Relaxed surfaces of BaLi2Ge (Pmmn)

Miller indices refer to the conventional cell with roughly a = 4.7 Å, b = 6.8 Å, c = 6.3 Å. A slab's termination, or an adsorbate's site, needn't be the most stable one. Unless it was free, the lattice is the bulk crystal's, which may come from another functional.

A (011) slab (6 Ba, 6 Ge and 12 Li atoms), relaxed in r2SCAN:
24
Lattice="4.6908 0 0 0 9.2537 0 0 0 28.3902" pbc="T T F"
Li 3.518 0.119 8.058
Ba 1.173 3.391 8.104
Li 1.173 6.728 9.013
Ge 1.173 0.17 9.403
Ge 3.518 5.094 9.762
Li 3.518 7.693 9.873
Ba 3.518 1.853 11.197
Li 1.173 4.813 11.176
Li 3.518 5.008 12.493
Ba 1.173 7.893 12.613
Ge 1.173 4.533 13.899
Li 1.173 1.825 14.011
Li 3.518 3.073 14.379
Ge 3.518 0.365 14.491
Ba 3.518 6.259 15.777
Li 1.173 9.144 15.897
Li 3.518 0.085 17.214
Ba 1.173 3.046 17.193
Li 1.173 6.459 18.517
Ge 1.173 9.058 18.628
Ge 3.518 4.728 18.987
Li 3.518 7.424 19.377
Ba 3.518 1.508 20.286
Li 1.173 4.779 20.332

A (101) slab (6 Ba, 6 Ge and 12 Li atoms), relaxed in r2SCAN:
24
Lattice="6.7325 0 0 0 7.8936 0 0 0 25.8967" pbc="T T F"
Li 3.46 6.338 8.002
Li 6.639 6.338 8.002
Ba 1.683 1.589 8.414
Ge 1.683 4.787 9.145
Ge 5.049 0.219 9.33
Ba 5.049 3.715 9.713
Li 0.362 6.783 10.516
Li 3.004 6.783 10.516
Li 3.662 1.182 11.636
Li 6.437 1.182 11.636
Ba 1.683 4.146 12.435
Ge 1.683 7.641 12.788
Ge 5.049 3.04 13.109
Ba 5.049 6.535 13.462
Li 0.296 1.606 14.261
Li 3.07 1.606 14.261
Li 3.728 3.898 15.38
Li 6.371 3.898 15.38
Ba 1.683 6.966 16.184
Ge 1.683 2.569 16.567
Ge 5.049 5.894 16.752
Ba 5.049 1.198 17.483
Li 0.093 4.343 17.895
Li 3.273 4.343 17.895

A (010) slab (4 Ba, 4 Ge and 8 Li atoms), relaxed in r2SCAN:
16
Lattice="4.6908 0 0 0 6.3486 0 0 0 28.6055" pbc="T T F"
Li 3.518 0.975 7.999
Ba 3.518 3.963 9.23
Ge 1.173 1.359 9.318
Li 3.518 0.685 10.65
Li 1.173 5.832 11.283
Ba 1.173 2.614 12.619
Ge 3.518 5.134 12.596
Li 1.173 5.802 13.973
Li 3.518 0.547 14.632
Ge 1.173 1.214 16.01
Ba 3.518 3.735 15.986
Li 3.518 0.517 17.322
Li 1.173 5.664 17.956
Ge 3.518 4.989 19.287
Ba 1.173 2.386 19.376
Li 1.173 5.374 20.607
